Relaxed structures: P-3m1 Pr2O2S(0001) on R-3c Al2O3(0001)

4 cells of Pr2O2S(0001) on 3 of Al2O3(0001), with [2-1-10] along [10-10]; the film is strained by +2.9% and +2.9% in the plane and −2.6% along its normal. The learned potential PET-MAD placed the film on the substrate, for up to three pairs of terminations. DFT then relaxed up to 6 Å on each side of the interface, with the rest of the substrate held and the rest of the film rigid, and the same atoms of each slab alone.

The interface (48 Al, 96 O, 24 Pr and 12 S atoms), relaxed in r2SCAN+rVV10:
180
Lattice="0 8.2256 0 -7.1236 -4.1128 0 0 0 50.4" pbc="T T F"
Al -2.374 -1.37 7.173
Al -4.748 2.742 7.173
Al 0.001 2.742 7.173
O -6.32 -2.845 7.366
O -4.053 -1.332 7.365
O -6.249 0.062 7.366
O -1.5 0.062 7.366
O -3.945 1.268 7.366
O -6.427 2.781 7.365
O -1.678 2.781 7.365
O -3.874 4.175 7.366
O -1.571 5.381 7.366
Al -2.374 1.37 8.248
Al -4.749 5.483 8.248
Al 0 5.483 8.248
Al -4.749 0 8.512
Al 0 0 8.512
Al -2.374 4.112 8.512
O -5.489 -1.463 9.512
O -3.112 0.089 9.512
O -5.646 1.371 9.513
O -0.896 1.371 9.513
O -3.115 2.649 9.512
O -5.486 4.202 9.512
O -0.737 4.202 9.512
O -3.271 5.484 9.513
O -0.74 6.762 9.512
Al -4.749 2.741 10.387
Al 0 2.741 10.387
Al -2.374 6.854 10.387
Al -4.749 -2.742 10.844
Al -2.375 1.371 10.844
Al 0 5.484 10.844
O -6.396 -2.631 11.69
O -3.829 -1.371 11.69
O -6.396 -0.111 11.69
O -1.647 -0.111 11.69
O -4.022 1.482 11.69
O -6.203 2.742 11.69
O -1.454 2.742 11.69
O -4.022 4.001 11.69
O -1.647 5.595 11.69
Al -4.749 0 12.528
Al 0 0 12.528
Al -2.374 4.113 12.528
Al -2.374 -1.371 13.01
Al -4.749 2.742 13.01
Al 0 2.742 13.01
O -5.476 -1.259 13.848
O -3.295 0 13.848
O -5.476 1.26 13.848
O -0.727 1.259 13.848
O -3.102 2.853 13.848
O -5.669 4.113 13.848
O -0.92 4.113 13.848
O -3.102 5.372 13.848
O -0.727 6.966 13.848
Al -4.749 -2.742 14.686
Al -2.374 1.371 14.686
Al 0 5.484 14.686
Al -4.749 0 15.169
Al 0 0 15.169
Al -2.374 4.113 15.169
O -6.203 -2.742 16.007
O -4.022 -1.482 16.007
O -6.396 0.111 16.007
O -1.647 0.111 16.007
O -3.829 1.371 16.007
O -6.396 2.63 16.007
O -1.647 2.631 16.007
O -4.022 4.224 16.007
O -1.454 5.484 16.007
Al -2.374 -1.371 16.845
Al -4.749 2.742 16.845
Al 0 2.742 16.845
Al -4.749 -2.742 17.328
Al -2.374 1.371 17.328
Al 0 5.484 17.328
O -5.669 -1.371 18.166
O -3.102 -0.111 18.166
O -5.476 1.482 18.166
O -0.727 1.482 18.166
O -3.295 2.742 18.166
O -5.476 4.001 18.166
O -0.727 4.001 18.166
O -3.102 5.595 18.166
O -0.92 6.855 18.166
Al -7.122 -4.112 18.973
Al -2.374 4.114 18.985
Al -4.75 -0.001 19.057
Al -2.381 -1.371 19.483
Al -4.741 2.737 19.484
Al 0 2.749 19.483
O -6.379 -2.83 20.285
O -1.485 -0.001 20.296
O -6.378 2.828 20.292
O -1.643 2.842 20.328
O -3.846 4.115 20.328
O -1.64 5.389 20.326
O -4.023 -1.267 20.404
O -6.209 0.01 20.398
O -4.006 1.262 20.414
Al -4.787 -2.724 21.308
Al -2.365 1.335 21.32
Al -7.091 1.396 21.3
Al -7.122 -4.108 21.516
Al -2.38 4.117 21.531
Al -4.738 -0.007 21.769
O -0.897 1.263 22.381
O -5.586 4.275 22.397
O -0.617 6.819 22.397
O -2.993 2.706 22.528
O -0.841 4.301 22.503
O -3.297 5.357 22.517
O -5.588 -1.409 22.603
O -5.543 1.413 22.624
O -3.114 -0.037 22.657
Al -0.217 2.741 22.895
Al -4.665 2.929 22.916
Al -2.235 6.662 22.921
O -0.61 2.594 24.629
O -4.648 3.364 24.649
O -1.86 6.319 24.643
Pr -5.595 -2.273 25.121
O -4.844 -0.084 25.087
Pr -6.284 1.706 25.133
Pr -2.396 4.046 25.124
Pr -2.626 0.225 25.3
S -0.044 -0.021 26.955
S -3.553 2.105 27.204
S -0.163 4.153 27.218
S -3.593 6.09 27.17
Pr -4.82 0 29.02
Pr -1.243 2.063 29.026
Pr -4.805 4.105 29.027
Pr -1.251 6.168 29.027
O -5.997 -2.055 29.623
O -2.435 0.001 29.623
O -5.997 2.057 29.623
O -2.435 4.114 29.623
O -4.811 0 31.372
O -1.249 2.057 31.372
O -4.811 4.113 31.372
O -1.249 6.17 31.372
Pr -5.997 -2.056 31.967
Pr -2.435 0.001 31.967
Pr -5.997 2.057 31.967
Pr -2.435 4.113 31.967
S -3.62 -2.058 33.842
S -0.059 -0.001 33.842
S -3.62 2.055 33.842
S -0.059 4.112 33.842
Pr -4.808 0.001 35.715
Pr -1.246 2.057 35.715
Pr -4.808 4.114 35.715
Pr -1.246 6.17 35.715
O -5.997 -2.055 36.311
O -2.435 0.001 36.311
O -5.997 2.057 36.311
O -2.435 4.114 36.311
O -4.811 0 38.059
O -1.249 2.057 38.059
O -4.811 4.113 38.059
O -1.249 6.17 38.059
Pr -6.004 -2.059 38.682
Pr -2.443 -0.002 38.682
Pr -6.004 2.054 38.682
Pr -2.443 4.11 38.682
S -3.625 -2.056 40.616
S -0.064 0 40.616
S -3.625 2.056 40.616
S -0.064 4.113 40.616
Pr -4.815 -0.001 42.557
Pr -1.254 2.055 42.557
Pr -4.815 4.112 42.557
Pr -1.254 6.168 42.557
O -6.003 -2.058 43.1
O -2.441 -0.001 43.1
O -6.003 2.055 43.1
O -2.441 4.112 43.1

The strained slab of P-3m1 Pr2O2S(0001) alone (24 O, 24 Pr and 12 S atoms), relaxed in r2SCAN+rVV10:
60
Lattice="0 8.2256 0 -7.1236 -4.1128 0 0 0 32" pbc="T T F"
O -4.795 0.006 6.856
O -1.234 2.062 6.856
O -4.795 4.119 6.856
O -1.234 6.175 6.856
Pr -5.982 -2.049 7.408
Pr -2.42 0.007 7.408
Pr -5.982 2.063 7.408
Pr -2.42 4.12 7.408
S -3.608 -2.05 9.303
S -0.046 0.006 9.303
S -3.608 2.063 9.303
S -0.046 4.119 9.303
Pr -4.795 0.006 11.181
Pr -1.234 2.062 11.181
Pr -4.795 4.119 11.181
Pr -1.234 6.175 11.181
O -5.982 -2.05 11.783
O -2.42 0.007 11.783
O -5.982 2.063 11.783
O -2.42 4.12 11.783
O -4.797 0.006 13.531
O -1.235 2.062 13.531
O -4.797 4.119 13.531
O -1.235 6.175 13.531
Pr -5.982 -2.05 14.127
Pr -2.421 0.006 14.127
Pr -5.982 2.063 14.127
Pr -2.421 4.119 14.127
S -3.606 -2.052 16.001
S -0.044 0.005 16.001
S -3.606 2.061 16.001
S -0.044 4.117 16.001
Pr -4.794 0.007 17.875
Pr -1.232 2.063 17.875
Pr -4.794 4.119 17.875
Pr -1.232 6.176 17.875
O -5.982 -2.05 18.471
O -2.42 0.007 18.471
O -5.982 2.063 18.471
O -2.42 4.12 18.471
O -4.797 0.006 20.219
O -1.235 2.062 20.219
O -4.797 4.119 20.219
O -1.235 6.175 20.219
Pr -5.99 -2.053 20.842
Pr -2.428 0.003 20.842
Pr -5.99 2.06 20.842
Pr -2.428 4.116 20.842
S -3.611 -2.051 22.776
S -0.049 0.006 22.776
S -3.611 2.062 22.776
S -0.049 4.119 22.776
Pr -4.801 0.005 24.717
Pr -1.239 2.061 24.717
Pr -4.801 4.118 24.717
Pr -1.239 6.174 24.717
O -5.988 -2.052 25.259
O -2.426 0.005 25.259
O -5.988 2.061 25.259
O -2.426 4.117 25.259
